Relaxed point defects in TaAu3Se4 (P-43m)

Each is one defect in a periodic cell, named by the atoms that it adds and removes. Nearby atoms may have rearranged, and its site needn't be the most stable one. Unless it was free, the lattice is the bulk crystal's, which may come from another functional.

One interstitial H atom (Au18HSe24Ta6, charge +1), loosely relaxed in r2SCAN+rVV10:
49
Lattice="-6.0146 -6.0146 6.0146 -6.0146 6.0146 6.0146 -6.0146 0 -12.0291" pbc="T T T"
Au -6.13 -0.017 -8.993
Se -10.569 4.496 -7.456
Se -7.511 1.44 -7.426
Au -9.031 -0.063 -5.976
Ta -6.031 -0.023 -5.994
Au -3.021 -0.006 -6.023
Au -11.989 2.958 -5.959
Ta -12.026 5.91 -6.001
H -11.019 -3.366 -4.995
Se -10.472 -4.717 -4.462
Se -7.466 -1.499 -4.549
Se -10.559 1.395 -4.523
Se -4.568 1.416 -4.548
Se -13.48 4.501 -4.542
Au -11.997 -0.12 -3.017
Au -6.001 -0.059 -3.001
Se -13.45 1.419 -1.52
Se -7.45 1.434 -1.48
Se -10.6 4.568 -1.465
Se -10.546 -1.491 -1.428
Se -4.575 -1.502 -1.433
Au -15.009 -0.022 -0.123
Au -5.979 2.992 -0.05
Au -12.02 -3.03 0.023
Au -6.058 -3.025 0.043
Ta -12.018 -0.019 -0.012
Au -9.019 0.041 -0.014
Ta -6.022 -0.017 -0.002
Au -12.042 2.985 -0.029
Au -3.034 -0.096 0.066
Se -13.495 -1.447 1.432
Se -10.586 1.449 1.439
Se -4.555 1.442 1.444
Se -7.482 4.516 1.412
Se -7.495 -1.435 1.459
Au -12.059 0.019 2.991
Au -6.044 0.03 2.996
Se -10.578 -1.428 4.53
Se -4.569 -1.437 4.526
Se -7.474 -4.746 4.551
Se -13.5 1.447 4.565
Se -7.458 1.476 4.569
Au -6.281 -2.913 5.739
Ta -12.047 -0.018 6.005
Au -9.042 0.049 5.978
Ta -6.021 0.004 6.018
Se -7.521 -1.45 7.443
Se -10.597 1.426 7.483
Au -11.989 -0.135 8.986

One interstitial H atom (Au18HSe24Ta6, charge -1), loosely relaxed in r2SCAN+rVV10:
49
Lattice="-6.0146 -6.0146 6.0146 -6.0146 6.0146 6.0146 -6.0146 0 -12.0291" pbc="T T T"
Au -6.083 0.088 -9.003
Se -10.56 -1.426 -7.457
Se -7.411 1.586 -7.409
Au -12.033 -2.985 -5.973
Ta -12.026 -0.014 -6
Au -9.023 0.134 -6.022
Ta -6.006 0.064 -6.026
Au -12.084 2.965 -5.913
Se -10.577 -4.612 -4.608
Se -7.452 -1.385 -4.596
Se -13.386 -1.409 -4.454
Se -10.643 1.385 -4.477
Au -6.031 0.112 -3.017
Au -11.84 -0.194 -2.487
Se -10.101 -1.912 -1.911
Se -13.48 1.471 -1.582
Se -4.579 -1.412 -1.474
Se -10.531 4.662 -1.489
Se -7.562 1.382 -1.392
Au -11.848 -2.46 -0.177
Au -9.527 -0.183 -0.182
Au -15.101 -0.08 -0.17
Au -11.945 3.125 -0.066
Au -9.039 -5.861 0.032
Au -6.032 -2.987 0.002
Ta -6.043 -0.009 0.007
Au -3.052 0.035 0.027
Ta -0.045 -0.021 0.001
Au -6.135 2.972 0.045
Ta -12.241 0.256 0.23
H -13.282 1.271 1.24
Se -10.645 -4.427 1.4
Se -7.561 -1.428 1.372
Se -13.496 -1.527 1.469
Se -1.498 -1.42 1.487
Se -4.623 1.436 1.501
Se -10.436 1.466 1.471
Se -7.537 4.604 1.46
Au -6.115 -0.093 3.008
Au -11.846 -0.148 3.069
Se -13.403 1.409 4.535
Se -4.66 4.493 4.543
Se -7.494 -4.542 4.592
Se -7.507 1.414 4.596
Se -10.526 -1.529 4.693
Ta -12.021 -0.021 6.051
Au -8.998 -0.026 6.157
Se -10.601 1.461 7.505
Au -12.088 0.009 9.04

One interstitial H atom (Au18HSe24Ta6, atomic moments summing to 0.7 μB), loosely relaxed in r2SCAN+rVV10:
49
Lattice="-6.0146 -6.0146 6.0146 -6.0146 6.0146 6.0146 -6.0146 0 -12.0291" pbc="T T T"
Au -6.139 -0.047 -9.026
Se -10.501 4.38 -7.469
Se -7.486 1.428 -7.441
Ta -12.018 0.027 -5.992
Au -9.011 -0.029 -5.954
Ta -6.01 -0.027 -6.005
Ta -12.009 5.747 -5.995
Au -11.936 2.881 -5.934
H -11.172 -3.279 -5.129
Se -10.63 -4.603 -4.603
Se -7.446 -1.508 -4.567
Se -10.509 1.39 -4.46
Se -4.562 1.408 -4.543
Se -13.489 4.382 -4.5
Au -11.983 -0.113 -2.995
Au -5.989 -0.096 -3
Se -13.46 1.401 -1.488
Se -7.44 1.419 -1.488
Se -10.579 4.579 -1.481
Se -10.556 -1.499 -1.398
Se -4.563 -1.509 -1.413
Au -15.041 -0.038 -0.105
Au -12.012 2.98 -0.05
Au -5.979 2.993 -0.067
Ta -12.024 -0.023 0.017
Au -9.01 0.03 -0.011
Ta -6 -0.012 0
Au -9.022 5.985 0.01
Au -12.045 -3.035 0.051
Au -6.067 -3.022 0.051
Au -2.992 -0.136 0.114
Se -4.516 1.454 1.414
Se -7.463 4.503 1.423
Se -13.505 -1.436 1.462
Se -7.468 -1.407 1.48
Se -10.578 1.445 1.451
Au -12.033 -0.005 3.014
Au -6.01 0.097 2.993
Se -4.566 -1.39 4.535
Se -7.437 -4.796 4.579
Se -10.542 -1.402 4.574
Se -13.493 1.435 4.578
Se -7.45 1.5 4.574
Au -6.612 -2.668 5.397
Ta -12.04 -0.011 6.034
Au -9.04 0.139 6.023
Se -7.516 -1.41 7.441
Se -10.63 1.442 7.536
Au -11.936 -0.201 9.028
